Relaxed structures from a DFT study of PF3 adsorbed on Co/Si-terminated CoSi(100)

They can include metastable forms and reference structures, such as a clean host or a free molecule. Learned potentials proposed many of the starting structures, and made any amorphous part.

A slab (Co48F3PSi48), relaxed in rev-vdW-DF2 with the first 48 atoms held:
100
Lattice="12.4992 0 0 -3.1248 9.3744 0 0 0 22.5" pbc="T T F"
Co 0 2.219 6
Co 6.25 2.219 6
Co 3.125 5.344 6
Co 9.374 5.344 6
Co 0 8.469 6
Co 6.25 8.469 6
Si 0.983 0 6.055
Si 7.232 0 6.055
Si 4.107 3.125 6.055
Si 10.357 3.125 6.055
Si 0.983 6.25 6.055
Si 7.232 6.25 6.055
Si 4.687 0.58 6.874
Si 10.937 0.58 6.874
Co 2.468 1.562 6.929
Co 8.718 1.562 6.929
Si 1.562 3.704 6.874
Si 7.812 3.704 6.874
Co -0.657 4.687 6.929
Co 5.593 4.687 6.929
Si -1.562 6.829 6.874
Si 4.687 6.829 6.874
Co 2.468 7.812 6.929
Co 8.718 7.812 6.929
Co 4.687 2.468 8.21
Co 10.937 2.468 8.21
Co 1.562 5.593 8.21
Co 7.812 5.593 8.21
Co -1.562 8.718 8.21
Co 4.687 8.718 8.21
Si 0.58 1.562 8.264
Si 6.829 1.562 8.264
Si 3.704 4.687 8.264
Si 9.954 4.687 8.264
Si 0.58 7.812 8.264
Si 6.829 7.812 8.264
Co 5.344 0 9.139
Co 11.594 0 9.139
Si 3.125 0.983 9.084
Si 9.374 0.983 9.084
Co 2.219 3.125 9.139
Co 8.469 3.125 9.139
Si 0 4.107 9.084
Si 6.25 4.107 9.084
Co -0.906 6.25 9.139
Co 5.344 6.25 9.139
Si 3.125 7.232 9.084
Si 9.374 7.232 9.084
Co 0.013 2.229 10.432
Co 6.262 2.217 10.427
Co 3.14 5.339 10.423
Co 9.385 5.339 10.422
Co 0.016 8.467 10.421
Co 6.261 8.465 10.428
Si 0.985 0.001 10.484
Si 4.111 3.123 10.494
Si 10.359 3.128 10.5
Si 7.232 6.244 10.494
Si 0.985 6.254 10.489
Si 4.107 9.373 10.493
Si 4.694 0.568 11.304
Si 10.942 0.57 11.306
Co 2.485 1.532 11.311
Co 8.735 1.536 11.313
Si 1.579 3.691 11.3
Si 7.821 3.695 11.305
Co 5.616 4.661 11.316
Si -1.549 6.823 11.301
Si 4.692 6.817 11.305
Co 2.485 7.787 11.308
Co 8.729 7.788 11.3
Co -0.656 4.691 11.352
Co 4.731 2.487 12.612
Co 10.986 2.483 12.62
Co 1.612 5.605 12.592
Co 7.871 5.617 12.623
Co -1.522 8.716 12.592
Co 4.729 8.738 12.61
Si 0.617 1.525 12.846
Si 6.856 1.544 12.848
Si 3.733 4.668 12.845
Si 6.85 7.797 12.835
Si 9.985 4.657 12.858
Si 0.607 7.782 12.854
Co 2.216 3.065 13.407
Co 8.462 3.071 13.408
Co 5.336 6.196 13.411
Si 9.452 7.197 13.441
Co 2.205 9.32 13.408
Co 8.464 9.312 13.418
Si 3.219 0.932 13.47
Si 9.469 0.942 13.475
Si 0.113 4.039 13.466
Si 6.35 4.068 13.475
Co -0.873 6.155 13.537
Si 3.216 7.195 13.472
P -0.756 6.295 15.587
F 0.603 5.973 16.334
F -1.034 7.688 16.289
F -1.707 5.417 16.5

A slab (Co48F3PSi48), relaxed in rev-vdW-DF2 with the first 48 atoms held:
100
Lattice="12.4992 0 0 -3.1248 9.3744 0 0 0 22.5" pbc="T T F"
Co 0 2.219 6
Co 6.25 2.219 6
Co 3.125 5.344 6
Co 9.374 5.344 6
Co 0 8.469 6
Co 6.25 8.469 6
Si 0.983 0 6.055
Si 7.232 0 6.055
Si 4.107 3.125 6.055
Si 10.357 3.125 6.055
Si 0.983 6.25 6.055
Si 7.232 6.25 6.055
Si 4.687 0.58 6.874
Si 10.937 0.58 6.874
Co 2.468 1.562 6.929
Co 8.718 1.562 6.929
Si 1.562 3.704 6.874
Si 7.812 3.704 6.874
Co -0.657 4.687 6.929
Co 5.593 4.687 6.929
Si -1.562 6.829 6.874
Si 4.687 6.829 6.874
Co 2.468 7.812 6.929
Co 8.718 7.812 6.929
Co 4.687 2.468 8.21
Co 10.937 2.468 8.21
Co 1.562 5.593 8.21
Co 7.812 5.593 8.21
Co -1.562 8.718 8.21
Co 4.687 8.718 8.21
Si 0.58 1.562 8.264
Si 6.829 1.562 8.264
Si 3.704 4.687 8.264
Si 9.954 4.687 8.264
Si 0.58 7.812 8.264
Si 6.829 7.812 8.264
Co 5.344 0 9.139
Co 11.594 0 9.139
Si 3.125 0.983 9.084
Si 9.374 0.983 9.084
Co 2.219 3.125 9.139
Co 8.469 3.125 9.139
Si 0 4.107 9.084
Si 6.25 4.107 9.084
Co -0.906 6.25 9.139
Co 5.344 6.25 9.139
Si 3.125 7.232 9.084
Si 9.374 7.232 9.084
Co 0.015 2.214 10.423
Co 6.26 2.214 10.422
Co 3.136 5.34 10.428
Co 9.39 5.342 10.421
Co 0.013 8.467 10.427
Co 6.262 8.479 10.432
Si 7.234 0.003 10.5
Si 4.107 3.119 10.494
Si 10.36 3.129 10.489
Si 0.982 6.248 10.493
Si 7.235 6.25 10.484
Si -2.139 9.373 10.494
Si 4.696 0.57 11.305
Si 10.954 0.566 11.3
Co 2.491 1.536 11.316
Si 1.567 3.692 11.305
Si 7.825 3.698 11.301
Co -0.64 4.662 11.308
Co 5.604 4.663 11.3
Si -1.555 6.818 11.304
Si 4.693 6.82 11.306
Co 2.485 7.785 11.313
Co 8.735 7.781 11.311
Co 8.718 1.566 11.352
Co 4.746 2.493 12.622
Co 10.987 2.48 12.592
Co 1.604 5.613 12.61
Co 7.852 5.591 12.592
Co -1.519 8.736 12.612
Co 4.737 8.732 12.62
Si 0.608 1.543 12.845
Si 3.725 4.672 12.835
Si 0.607 7.793 12.848
Si 6.867 7.774 12.846
Si 6.859 1.532 12.856
Si 9.982 4.657 12.854
Co 2.211 3.071 13.411
Si 6.327 4.072 13.441
Co -0.92 6.195 13.408
Co 5.339 6.187 13.418
Co 2.212 9.321 13.409
Co 8.466 9.314 13.407
Si 3.225 0.944 13.475
Si 9.487 0.914 13.466
Co 8.501 3.029 13.537
Si 0.091 4.07 13.472
Si 3.219 7.192 13.475
Si 9.469 7.181 13.47
P 8.615 3.16 15.588
F 9.98 2.86 16.334
F 8.309 4.543 16.3
F 7.681 2.258 16.495
